Relaxed surfaces of La2CoHfO6 (P21/c)

Miller indices refer to the conventional cell with roughly a = 8.1 Å, b = 5.7 Å, c = 5.8 Å, beta = 90.3°. A slab's termination, or an adsorbate's site, needn't be the most stable one. Unless it was free, the lattice is the bulk crystal's, which may come from another functional.

A (11-1) slab with OH added as an adsorbate (Co12HHf12La24O73, net moment 1 μB), relaxed in r2SCAN+U with the first 34 atoms held:
122
Lattice="8.0366 0 0 0.4441 18.3822 0 0 0 26.4134" pbc="T T F"
O 6.053 0.544 6.738
O 2.258 9.735 6.738
O 1.838 6.46 7.161
O 6.076 15.651 7.16
La 7.781 1.839 7.549
La 3.985 11.029 7.549
O 1.906 0.808 7.617
O 6.146 10 7.622
La 4.124 1.718 7.654
La 0.328 10.909 7.654
O 6.712 6.163 7.794
O 4.396 7.74 7.762
O 2.916 15.354 7.793
O 0.599 16.932 7.762
O 5.836 3.261 7.959
Hf 2.4 8.11 7.986
O 2.04 12.452 7.959
Hf 6.64 17.301 7.986
Hf 6.334 8.033 8.21
Hf 2.538 17.225 8.209
O 2.693 3.72 8.27
O 6.933 12.912 8.27
La 4.478 5.262 8.582
La 0.683 14.453 8.584
O 0.325 8.587 8.656
O 4.564 17.779 8.656
La 0.692 5.37 8.761
La 4.933 14.56 8.761
O 6.794 0.68 9.296
O 2.997 9.871 9.296
O 0.197 3.18 9.734
O 2.652 6.854 9.731
O 4.437 12.372 9.734
O 6.892 16.045 9.731
Co 2.231 2.747 9.935
Co 6.469 11.95 9.943
Co 6.2 2.736 9.956
Co 2.387 11.931 9.959
O 4.186 2.146 10.134
O 0.356 11.322 10.133
O 6.035 7.857 10.187
O 2.217 17.058 10.181
O 5.643 4.778 10.596
O 1.821 13.962 10.613
La 3.879 0.033 11.088
La 8.159 9.194 11.096
O 4.448 15.335 11.135
La 7.921 0.056 11.217
O 2.484 4.396 11.24
O 0.23 6.146 11.2
La 4.126 9.241 11.207
O 6.721 13.575 11.246
O 1.776 1.47 11.497
O 6.031 10.648 11.607
Hf 2.28 6.395 11.714
Hf 6.258 6.398 11.722
Hf 2.449 15.605 11.687
Hf 6.497 15.575 11.717
O 6.506 2.151 11.942
O 2.691 11.374 11.922
O 4.278 6.73 12.24
O 2.041 8.396 12.189
O 6.219 17.555 12.22
La 0.375 3.591 12.265
La 4.601 12.802 12.28
O 0.455 15.907 12.28
La 4.353 3.512 12.405
La 0.544 12.681 12.443
O 6.795 8.022 12.876
O 3.024 17.199 12.862
O 6.448 4.933 13.257
O 0.279 10.531 13.33
O 2.722 14.224 13.251
O 4.13 1.389 13.43
Co 2.08 0.922 13.479
Co 6.06 0.858 13.499
Co 6.332 10.143 13.504
Co 2.276 10.151 13.531
O 5.92 14.95 13.604
O 0.022 0.514 13.716
O 1.903 5.86 13.654
O 4.299 9.767 13.711
O 6.039 12.119 13.995
O 1.688 2.959 14.063
La 3.989 7.491 14.68
La 8.293 16.662 14.747
O 4.169 4.391 14.826
La 0.255 7.355 14.828
O 0.355 13.803 14.838
La 4.48 16.63 14.763
O 1.994 8.945 15.091
O 2.366 11.83 15.08
O 6.232 18.18 15.149
Hf 6.188 4.671 15.242
O 6.517 9.507 15.242
Hf 2.407 13.856 15.151
O 2.274 0.263 15.372
Hf 2.173 4.59 15.433
Hf 6.373 13.718 15.404
O 0.132 4.802 15.53
O 4.325 13.709 15.697
O 6.002 6.572 15.796
O 2.306 15.792 15.818
La 0.354 1.748 15.912
O 6.225 2.77 15.923
La 4.1 1.634 16.001
La 4.458 10.946 15.984
La 0.37 10.748 16.08
O 2.416 6.461 16.248
O 6.562 15.622 16.169
O 2.268 3.008 16.699
O 6.561 12.156 16.658
O 4.365 8.72 16.822
Co 6.239 8.233 16.907
O 0.455 17.918 16.918
O 8.162 8.469 17.028
Co 2.483 17.449 16.981
Co 2.279 8.366 17.064
Co 6.456 17.381 17.058
O 4.489 17.781 17.156
O 2.299 10.392 17.661
H 2.351 10.51 18.613

A (11-1) slab with OH added as an adsorbate (Co12HHf12La24O73, net moment 3 μB), relaxed in r2SCAN+U with the first 34 atoms held:
122
Lattice="8.0366 0 0 0.4441 18.3822 0 0 0 26.4134" pbc="T T F"
O 6.053 0.544 6.738
O 2.258 9.735 6.738
O 1.838 6.46 7.161
O 6.076 15.651 7.16
La 7.781 1.839 7.549
La 3.985 11.029 7.549
O 1.906 0.808 7.617
O 6.146 10 7.622
La 4.124 1.718 7.654
La 0.328 10.909 7.654
O 6.712 6.163 7.794
O 4.396 7.74 7.762
O 2.916 15.354 7.793
O 0.599 16.932 7.762
O 5.836 3.261 7.959
Hf 2.4 8.11 7.986
O 2.04 12.452 7.959
Hf 6.64 17.301 7.986
Hf 6.334 8.033 8.21
Hf 2.538 17.225 8.209
O 2.693 3.72 8.27
O 6.933 12.912 8.27
La 4.478 5.262 8.582
La 0.683 14.453 8.584
O 0.325 8.587 8.656
O 4.564 17.779 8.656
La 0.692 5.37 8.761
La 4.933 14.56 8.761
O 6.794 0.68 9.296
O 2.997 9.871 9.296
O 0.197 3.18 9.734
O 2.652 6.854 9.731
O 4.437 12.372 9.734
O 6.892 16.045 9.731
Co 2.232 2.744 9.936
Co 6.474 11.94 9.942
Co 6.196 2.731 9.958
Co 2.399 11.927 9.957
O 4.184 2.142 10.137
O 0.385 11.333 10.142
O 6.039 7.839 10.188
O 2.228 17.055 10.185
O 5.644 4.759 10.603
O 1.836 13.966 10.616
La 3.885 0.027 11.09
La 8.128 9.22 11.11
O 4.462 15.332 11.15
La 7.924 0.049 11.212
O 2.487 4.387 11.246
O 0.229 6.111 11.201
La 4.13 9.245 11.209
O 6.738 13.577 11.257
O 1.775 1.468 11.503
O 6.007 10.656 11.509
Hf 2.273 6.389 11.699
Hf 6.257 6.387 11.711
Hf 2.462 15.601 11.695
Hf 6.506 15.572 11.719
O 6.501 2.151 11.947
O 2.703 11.361 11.935
O 4.273 6.712 12.226
O 2.012 8.377 12.211
O 6.234 17.562 12.21
La 0.367 3.582 12.259
La 4.616 12.778 12.267
O 0.468 15.913 12.28
La 4.351 3.515 12.418
La 0.564 12.673 12.436
O 6.813 7.98 12.883
O 3.042 17.193 12.876
O 6.45 4.942 13.288
O 2.725 14.215 13.263
O 4.126 1.401 13.443
O 0.282 10.543 13.384
Co 2.081 0.916 13.481
Co 6.053 0.854 13.499
Co 2.282 10.141 13.547
Co 6.315 10.104 13.483
O 5.983 14.983 13.631
O 0.019 0.512 13.721
O 1.911 5.855 13.656
O 4.293 9.7 13.73
O 1.683 2.968 14.07
O 5.942 12.126 14.062
La 3.952 7.458 14.634
La 0.274 7.355 14.749
La 8.263 16.65 14.728
O 4.167 4.464 14.848
La 4.472 16.587 14.791
O 0.359 13.726 14.861
O 1.972 8.93 15.118
O 2.412 11.827 15.14
Hf 2.412 13.856 15.166
O 6.218 18.17 15.152
Hf 6.185 4.702 15.265
O 2.27 0.267 15.38
Hf 2.161 4.58 15.445
O 6.549 9.437 15.398
Hf 6.372 13.709 15.425
O 0.122 4.839 15.563
O 4.327 13.819 15.726
O 6.001 6.66 15.81
O 2.26 15.795 15.817
La 0.347 1.734 15.903
O 6.217 2.793 15.864
La 4.097 1.605 16.01
La 4.508 10.909 15.952
La 0.389 10.771 16.059
O 6.597 15.613 16.198
O 2.412 6.44 16.271
O 2.266 2.996 16.7
Co 6.275 8.23 16.737
O 6.563 12.141 16.684
O 4.418 8.653 16.758
O 0.444 17.932 16.924
Co 2.277 8.28 17.048
Co 2.458 17.443 16.979
O 8.083 8.345 17.055
Co 6.458 17.37 17.066
O 4.479 17.763 17.156
O 2.246 10.216 17.678
H 2.297 10.326 18.631

A (11-1) slab with OH added as an adsorbate (Co12HHf12La24O73, net moment 1 μB), relaxed in r2SCAN+U with the first 34 atoms held:
122
Lattice="8.0366 0 0 0.4441 18.3822 0 0 0 26.4134" pbc="T T F"
O 6.053 0.544 6.738
O 2.258 9.735 6.738
O 1.838 6.46 7.161
O 6.076 15.651 7.16
La 7.781 1.839 7.549
La 3.985 11.029 7.549
O 1.906 0.808 7.617
O 6.146 10 7.622
La 4.124 1.718 7.654
La 0.328 10.909 7.654
O 6.712 6.163 7.794
O 4.396 7.74 7.762
O 2.916 15.354 7.793
O 0.599 16.932 7.762
O 5.836 3.261 7.959
Hf 2.4 8.11 7.986
O 2.04 12.452 7.959
Hf 6.64 17.301 7.986
Hf 6.334 8.033 8.21
Hf 2.538 17.225 8.209
O 2.693 3.72 8.27
O 6.933 12.912 8.27
La 4.478 5.262 8.582
La 0.683 14.453 8.584
O 0.325 8.587 8.656
O 4.564 17.779 8.656
La 0.692 5.37 8.761
La 4.933 14.56 8.761
O 6.794 0.68 9.296
O 2.997 9.871 9.296
O 0.197 3.18 9.734
O 2.652 6.854 9.731
O 4.437 12.372 9.734
O 6.892 16.045 9.731
Co 2.231 2.743 9.936
Co 6.473 11.939 9.942
Co 6.199 2.73 9.955
Co 2.402 11.925 9.958
O 4.186 2.143 10.135
O 0.387 11.331 10.145
O 6.04 7.844 10.193
O 2.227 17.058 10.184
O 5.643 4.761 10.598
O 1.836 13.966 10.616
La 3.89 0.024 11.084
La 8.115 9.222 11.117
O 4.463 15.336 11.145
La 7.922 0.05 11.21
O 2.48 4.392 11.245
O 0.225 6.12 11.201
La 4.128 9.247 11.208
O 6.74 13.575 11.263
O 1.776 1.469 11.497
O 6.007 10.653 11.51
Hf 2.268 6.397 11.702
Hf 6.256 6.382 11.709
Hf 2.461 15.602 11.693
Hf 6.504 15.572 11.72
O 6.502 2.15 11.942
O 2.709 11.352 11.932
O 4.272 6.711 12.227
O 2.006 8.385 12.208
O 6.235 17.561 12.21
La 0.369 3.579 12.257
La 4.621 12.774 12.276
O 0.467 15.914 12.281
La 4.347 3.509 12.406
La 0.569 12.668 12.433
O 6.795 7.962 12.92
O 3.041 17.198 12.87
O 6.446 4.93 13.269
O 2.723 14.222 13.258
O 4.13 1.396 13.44
O 0.297 10.536 13.388
Co 2.081 0.914 13.479
Co 6.054 0.857 13.5
Co 2.289 10.131 13.539
Co 6.308 10.093 13.515
O 5.974 14.989 13.634
O 0.015 0.518 13.722
O 1.902 5.862 13.654
O 4.28 9.677 13.748
O 1.688 2.965 14.067
O 5.951 12.137 14.069
La 4.02 7.427 14.64
La 8.257 16.661 14.727
O 4.166 4.433 14.829
La 0.236 7.326 14.775
La 4.463 16.602 14.788
O 0.352 13.693 14.886
O 1.999 8.938 15.123
O 2.429 11.829 15.057
Hf 6.188 4.658 15.25
Hf 2.41 13.852 15.156
O 6.215 18.173 15.155
O 2.268 0.266 15.381
Hf 2.165 4.576 15.429
Hf 6.355 13.726 15.432
O 0.131 4.807 15.535
O 6.515 9.497 15.473
O 4.315 13.809 15.739
O 6.005 6.558 15.838
O 2.257 15.798 15.803
La 0.351 1.738 15.916
O 6.22 2.763 15.914
La 4.099 1.607 16.018
La 0.337 10.844 15.998
La 4.498 10.924 15.96
O 2.397 6.475 16.234
O 6.589 15.626 16.197
O 2.273 3.008 16.702
O 6.535 12.176 16.708
Co 6.256 8.209 16.923
O 4.219 8.597 16.873
O 0.444 17.935 16.927
Co 2.234 8.361 16.974
Co 2.455 17.441 16.975
O 0.298 8.336 17.086
Co 6.453 17.378 17.069
O 4.474 17.763 17.161
O 2.261 10.376 17.576
H 2.257 10.43 18.534

A (11-1) slab with OH added as an adsorbate (Co12HHf12La24O73, net moment 1 μB), relaxed in r2SCAN+U with the first 34 atoms held:
122
Lattice="8.0366 0 0 0.4441 18.3822 0 0 0 26.4134" pbc="T T F"
O 6.053 0.544 6.738
O 2.258 9.735 6.738
O 1.838 6.46 7.161
O 6.076 15.651 7.16
La 7.781 1.839 7.549
La 3.985 11.029 7.549
O 1.906 0.808 7.617
O 6.146 10 7.622
La 4.124 1.718 7.654
La 0.328 10.909 7.654
O 6.712 6.163 7.794
O 4.396 7.74 7.762
O 2.916 15.354 7.793
O 0.599 16.932 7.762
O 5.836 3.261 7.959
Hf 2.4 8.11 7.986
O 2.04 12.452 7.959
Hf 6.64 17.301 7.986
Hf 6.334 8.033 8.21
Hf 2.538 17.225 8.209
O 2.693 3.72 8.27
O 6.933 12.912 8.27
La 4.478 5.262 8.582
La 0.683 14.453 8.584
O 0.325 8.587 8.656
O 4.564 17.779 8.656
La 0.692 5.37 8.761
La 4.933 14.56 8.761
O 6.794 0.68 9.296
O 2.997 9.871 9.296
O 0.197 3.18 9.734
O 2.652 6.854 9.731
O 4.437 12.372 9.734
O 6.892 16.045 9.731
Co 2.232 2.747 9.932
Co 6.484 11.939 9.945
Co 6.199 2.734 9.956
Co 2.393 11.929 9.965
O 4.189 2.145 10.133
O 0.4 11.332 10.144
O 6.036 7.845 10.185
O 2.221 17.049 10.181
O 5.643 4.776 10.6
O 1.837 13.937 10.623
La 3.883 0.029 11.085
La 8.14 9.205 11.093
O 4.459 15.341 11.133
La 7.932 0.056 11.21
O 2.486 4.397 11.233
O 0.228 6.142 11.194
La 4.146 9.226 11.187
O 6.732 13.584 11.241
O 1.783 1.469 11.493
O 6.029 10.649 11.516
Hf 2.278 6.4 11.711
Hf 6.262 6.391 11.724
Hf 2.465 15.595 11.69
Hf 6.504 15.588 11.715
O 6.508 2.154 11.944
O 2.695 11.313 12.028
O 4.278 6.733 12.244
O 2.037 8.4 12.152
O 6.231 17.568 12.21
La 0.377 3.595 12.259
La 4.65 12.786 12.296
O 0.467 15.902 12.274
La 4.349 3.512 12.403
La 0.531 12.707 12.468
O 6.792 8.013 12.892
O 3.029 17.191 12.867
O 2.74 14.212 13.247
O 6.457 4.935 13.261
O 4.133 1.392 13.429
O 0.444 10.526 13.369
Co 2.087 0.926 13.477
Co 6.068 0.864 13.494
Co 6.35 10.133 13.486
Co 2.3 10.152 13.535
O 1.877 5.855 13.639
O 5.942 14.981 13.601
O 0.034 0.526 13.713
O 4.164 9.793 13.728
O 6.159 12.181 13.953
O 1.705 2.97 14.055
La 4.016 7.486 14.69
La 8.318 16.67 14.744
O 4.17 4.422 14.819
La 0.237 7.359 14.819
O 0.385 13.844 14.83
La 4.499 16.627 14.767
O 1.984 9.012 14.993
O 2.388 11.853 15.148
O 6.243 18.193 15.143
Hf 6.191 4.674 15.244
Hf 2.434 13.867 15.156
O 2.275 0.273 15.376
Hf 2.17 4.597 15.415
O 6.479 9.552 15.351
Hf 6.404 13.74 15.396
O 0.133 4.801 15.537
O 4.362 13.75 15.662
O 6.008 6.574 15.8
O 2.328 15.804 15.83
La 0.357 1.756 15.909
O 6.222 2.778 15.928
La 4.103 1.634 16.003
La 4.495 10.944 16.026
La 0.352 10.77 16.085
O 2.41 6.498 16.199
O 6.59 15.644 16.166
O 2.273 3.024 16.692
O 6.562 12.194 16.675
O 4.34 8.695 16.827
Co 6.264 8.263 16.901
O 0.467 17.936 16.92
O 8.228 8.453 17.003
Co 2.496 17.46 16.984
Co 2.29 8.381 17.055
Co 6.474 17.4 17.054
O 4.504 17.796 17.156
O 2.303 10.374 17.656
H 2.339 10.398 18.616

A (11-1) slab with OH added as an adsorbate (Co12HHf12La24O73, net moment 1 μB), relaxed in r2SCAN+U with the first 34 atoms held:
122
Lattice="8.0366 0 0 0.4441 18.3822 0 0 0 26.4134" pbc="T T F"
O 6.053 0.544 6.738
O 2.258 9.735 6.738
O 1.838 6.46 7.161
O 6.076 15.651 7.16
La 7.781 1.839 7.549
La 3.985 11.029 7.549
O 1.906 0.808 7.617
O 6.146 10 7.622
La 4.124 1.718 7.654
La 0.328 10.909 7.654
O 6.712 6.163 7.794
O 4.396 7.74 7.762
O 2.916 15.354 7.793
O 0.599 16.932 7.762
O 5.836 3.261 7.959
Hf 2.4 8.11 7.986
O 2.04 12.452 7.959
Hf 6.64 17.301 7.986
Hf 6.334 8.033 8.21
Hf 2.538 17.225 8.209
O 2.693 3.72 8.27
O 6.933 12.912 8.27
La 4.478 5.262 8.582
La 0.683 14.453 8.584
O 0.325 8.587 8.656
O 4.564 17.779 8.656
La 0.692 5.37 8.761
La 4.933 14.56 8.761
O 6.794 0.68 9.296
O 2.997 9.871 9.296
O 0.197 3.18 9.734
O 2.652 6.854 9.731
O 4.437 12.372 9.734
O 6.892 16.045 9.731
Co 2.231 2.744 9.934
Co 6.471 11.937 9.942
Co 6.2 2.733 9.958
Co 2.407 11.924 9.955
O 4.186 2.142 10.135
O 0.388 11.332 10.147
O 6.039 7.844 10.193
O 2.227 17.058 10.184
O 5.643 4.76 10.6
O 1.837 13.966 10.613
La 3.889 0.027 11.089
La 8.114 9.221 11.117
La 7.926 0.055 11.209
O 2.483 4.393 11.233
O 0.225 6.123 11.188
La 4.13 9.245 11.212
O 4.464 15.336 11.152
O 6.741 13.575 11.259
O 1.778 1.469 11.499
O 6.007 10.654 11.51
Hf 2.27 6.396 11.698
Hf 6.258 6.38 11.713
Hf 2.464 15.604 11.691
Hf 6.508 15.572 11.719
O 6.506 2.155 11.945
O 2.715 11.352 11.926
O 4.27 6.703 12.232
O 2.003 8.379 12.211
O 6.24 17.563 12.208
La 0.377 3.586 12.265
La 4.625 12.771 12.283
O 0.47 15.912 12.281
La 4.345 3.511 12.408
La 0.574 12.668 12.421
O 6.803 7.96 12.919
O 3.041 17.197 12.872
O 6.458 4.939 13.276
O 2.718 14.227 13.258
O 4.132 1.396 13.438
O 0.297 10.542 13.388
Co 2.089 0.914 13.48
Co 6.054 0.857 13.498
Co 2.297 10.132 13.539
Co 6.31 10.086 13.518
O 1.877 5.835 13.636
O 5.993 14.987 13.635
O 0.018 0.526 13.725
O 4.291 9.653 13.744
O 1.724 2.957 14.054
O 5.944 12.135 14.079
La 4.017 7.41 14.651
La 8.261 16.672 14.718
O 4.172 4.469 14.817
La 0.261 7.305 14.762
La 4.462 16.584 14.792
O 0.361 13.623 14.915
O 2.473 11.821 15.019
O 1.989 8.924 15.113
O 6.215 18.162 15.149
Hf 2.415 13.844 15.154
Hf 6.193 4.658 15.261
O 2.262 0.258 15.38
Hf 2.175 4.56 15.424
Hf 6.356 13.72 15.441
O 0.139 4.761 15.526
O 6.524 9.515 15.489
O 4.317 13.841 15.744
O 2.24 15.791 15.797
La 0.351 1.742 15.911
O 6.205 2.759 15.921
O 6.037 6.556 15.863
La 4.1 1.584 16.022
La 0.339 10.875 15.967
La 4.504 10.908 15.976
O 2.39 6.464 16.208
O 6.611 15.619 16.197
O 2.283 2.997 16.697
O 6.526 12.18 16.72
Co 6.244 8.233 16.911
O 4.22 8.595 16.874
O 0.439 17.939 16.924
Co 2.206 8.37 16.981
Co 2.442 17.429 16.975
O 0.319 8.328 17.117
Co 6.456 17.373 17.061
O 4.475 17.744 17.151
O 2.265 10.416 17.545
H 2.243 10.509 18.503

A (11-1) slab with OH added as an adsorbate (Co12HHf12La24O73, net moment 1 μB), relaxed in r2SCAN+U with the first 34 atoms held:
122
Lattice="8.0366 0 0 0.4441 18.3822 0 0 0 26.4134" pbc="T T F"
O 6.053 0.544 6.738
O 2.258 9.735 6.738
O 1.838 6.46 7.161
O 6.076 15.651 7.16
La 7.781 1.839 7.549
La 3.985 11.029 7.549
O 1.906 0.808 7.617
O 6.146 10 7.622
La 4.124 1.718 7.654
La 0.328 10.909 7.654
O 6.712 6.163 7.794
O 4.396 7.74 7.762
O 2.916 15.354 7.793
O 0.599 16.932 7.762
O 5.836 3.261 7.959
Hf 2.4 8.11 7.986
O 2.04 12.452 7.959
Hf 6.64 17.301 7.986
Hf 6.334 8.033 8.21
Hf 2.538 17.225 8.209
O 2.693 3.72 8.27
O 6.933 12.912 8.27
La 4.478 5.262 8.582
La 0.683 14.453 8.584
O 0.325 8.587 8.656
O 4.564 17.779 8.656
La 0.692 5.37 8.761
La 4.933 14.56 8.761
O 6.794 0.68 9.296
O 2.997 9.871 9.296
O 0.197 3.18 9.734
O 2.652 6.854 9.731
O 4.437 12.372 9.734
O 6.892 16.045 9.731
Co 2.231 2.745 9.935
Co 6.474 11.94 9.941
Co 6.196 2.73 9.956
Co 2.401 11.925 9.959
O 4.183 2.142 10.134
O 0.387 11.335 10.143
O 6.035 7.84 10.19
O 2.228 17.056 10.185
O 5.638 4.76 10.597
O 1.84 13.966 10.615
La 3.887 0.026 11.088
La 8.122 9.226 11.115
O 4.463 15.337 11.149
La 7.926 0.05 11.211
O 2.484 4.391 11.247
O 0.229 6.108 11.203
La 4.123 9.251 11.215
O 6.741 13.579 11.257
O 1.777 1.47 11.503
O 6.001 10.656 11.504
Hf 2.272 6.393 11.699
Hf 6.256 6.383 11.707
Hf 2.463 15.603 11.695
Hf 6.507 15.575 11.719
O 6.501 2.148 11.943
O 2.71 11.353 11.937
O 4.273 6.714 12.243
O 2.005 8.377 12.217
O 6.236 17.566 12.209
La 0.37 3.576 12.26
La 4.617 12.783 12.264
O 0.47 15.916 12.279
La 4.347 3.508 12.412
La 0.57 12.676 12.434
O 6.818 7.965 12.891
O 3.04 17.197 12.873
O 6.45 4.924 13.264
O 2.728 14.219 13.263
O 4.128 1.397 13.442
O 0.293 10.552 13.372
Co 2.083 0.919 13.482
Co 6.057 0.857 13.5
Co 6.313 10.109 13.488
Co 2.277 10.132 13.564
O 5.981 14.996 13.632
O 0.022 0.518 13.721
O 1.916 5.875 13.667
O 4.273 9.682 13.755
O 1.691 2.969 14.072
O 5.938 12.15 14.062
La 3.956 7.441 14.642
La 0.251 7.34 14.74
La 8.271 16.659 14.729
O 4.165 4.442 14.834
La 4.473 16.604 14.787
O 0.363 13.723 14.866
O 2.422 11.826 15.128
Hf 6.188 4.672 15.242
O 1.941 8.911 15.156
Hf 2.418 13.855 15.166
O 6.224 18.176 15.153
O 2.272 0.266 15.38
Hf 2.166 4.58 15.449
O 6.537 9.513 15.385
Hf 6.374 13.729 15.422
O 0.128 4.828 15.537
O 4.329 13.807 15.738
O 5.999 6.597 15.785
O 2.268 15.797 15.814
La 0.351 1.735 15.911
O 6.22 2.773 15.895
La 4.542 10.945 15.942
La 4.1 1.609 16.014
La 0.366 10.793 16.041
O 6.598 15.627 16.196
O 2.429 6.448 16.284
O 2.268 3.003 16.707
O 6.564 12.172 16.692
Co 6.245 8.229 16.856
O 4.457 8.655 16.908
O 0.45 17.933 16.927
Co 2.463 17.442 16.982
Co 2.274 8.293 17.086
O 8.016 8.315 17.147
Co 6.461 17.38 17.068
O 4.481 17.768 17.158
O 2.211 10.227 17.677
H 2.271 10.354 18.627

A (11-1) slab with O added as an adsorbate (Co12Hf12La24O73), relaxed in r2SCAN+U with the first 34 atoms held:
121
Lattice="8.0366 0 0 0.4441 18.3822 0 0 0 26.4134" pbc="T T F"
O 6.053 0.544 6.738
O 2.258 9.735 6.738
O 1.838 6.46 7.161
O 6.076 15.651 7.16
La 7.781 1.839 7.549
La 3.985 11.029 7.549
O 1.906 0.808 7.617
O 6.146 10 7.622
La 4.124 1.718 7.654
La 0.328 10.909 7.654
O 6.712 6.163 7.794
O 4.396 7.74 7.762
O 2.916 15.354 7.793
O 0.599 16.932 7.762
O 5.836 3.261 7.959
Hf 2.4 8.11 7.986
O 2.04 12.452 7.959
Hf 6.64 17.301 7.986
Hf 6.334 8.033 8.21
Hf 2.538 17.225 8.209
O 2.693 3.72 8.27
O 6.933 12.912 8.27
La 4.478 5.262 8.582
La 0.683 14.453 8.584
O 0.325 8.587 8.656
O 4.564 17.779 8.656
La 0.692 5.37 8.761
La 4.933 14.56 8.761
O 6.794 0.68 9.296
O 2.997 9.871 9.296
O 0.197 3.18 9.734
O 2.652 6.854 9.731
O 4.437 12.372 9.734
O 6.892 16.045 9.731
Co 6.466 11.946 9.936
Co 6.182 2.746 9.969
Co 2.229 2.763 9.953
Co 2.399 11.934 9.956
O 4.155 2.138 10.141
O 0.366 11.32 10.127
O 6.011 7.892 10.176
O 2.229 17.047 10.188
O 5.614 4.798 10.612
O 1.837 13.952 10.59
La 3.897 0.014 11.111
O 0.21 6.21 11.123
La 8.158 9.185 11.058
La 7.926 0.081 11.219
O 2.473 4.394 11.249
La 4.123 9.236 11.21
O 6.711 13.576 11.221
O 4.464 15.321 11.199
O 1.782 1.467 11.622
O 6.051 10.65 11.594
Hf 2.265 6.377 11.716
Hf 6.243 6.415 11.676
Hf 2.453 15.589 11.721
Hf 6.524 15.594 11.708
O 6.512 2.195 11.927
O 2.708 11.347 11.946
O 2 8.379 12.221
O 0.475 15.9 12.247
O 6.288 17.575 12.192
La 0.385 3.593 12.33
O 4.256 6.758 12.27
La 4.611 12.826 12.295
La 0.542 12.704 12.391
La 4.309 3.464 12.507
O 6.798 8.074 12.837
O 2.98 17.174 12.895
O 4.092 1.289 13.247
O 6.551 5.081 13.246
O 2.627 14.104 13.244
O 0.328 10.544 13.409
Co 6.08 0.978 13.54
Co 2.277 10.062 13.478
Co 6.329 10.13 13.471
Co 2.121 1.004 13.592
O 1.672 5.804 13.594
O 6.111 14.963 13.617
O 4.292 9.743 13.69
O 0.08 0.654 13.765
O 2.015 3.013 13.929
O 6.006 12.045 14.001
La 0.275 7.453 14.716
La 4.052 7.457 14.744
La 8.305 16.754 14.686
O 4.165 4.795 14.834
O 0.389 13.486 14.813
La 4.524 16.594 14.813
O 6.066 2.694 15.012
Hf 6.212 4.699 15.137
O 2.028 9.032 15.133
O 6.264 18.104 15.056
O 6.513 9.469 15.234
Hf 2.4 13.845 15.239
O 2.348 0.286 15.259
Hf 2.158 4.51 15.429
O 4.392 13.798 15.428
Hf 6.446 13.801 15.407
O 8.134 4.472 15.642
O 6.163 6.652 15.8
O 2.266 15.722 15.799
La 4.565 10.997 15.92
La 0.313 10.869 15.986
O 2.408 11.973 16.033
La 8.07 1.746 16.182
O 2.286 6.474 16.16
O 6.683 15.617 16.207
La 4.265 1.543 16.282
O 2.364 3.023 16.699
O 6.505 12.189 16.67
O 0.623 17.832 16.812
Co 6.276 8.288 16.94
O 4.288 8.772 16.892
Co 2.499 17.413 16.909
Co 2.203 8.226 17.034
O 4.41 17.598 17.047
O 0.22 8.655 17.1
Co 6.562 17.611 17.086
O 6.214 1.21 17.448
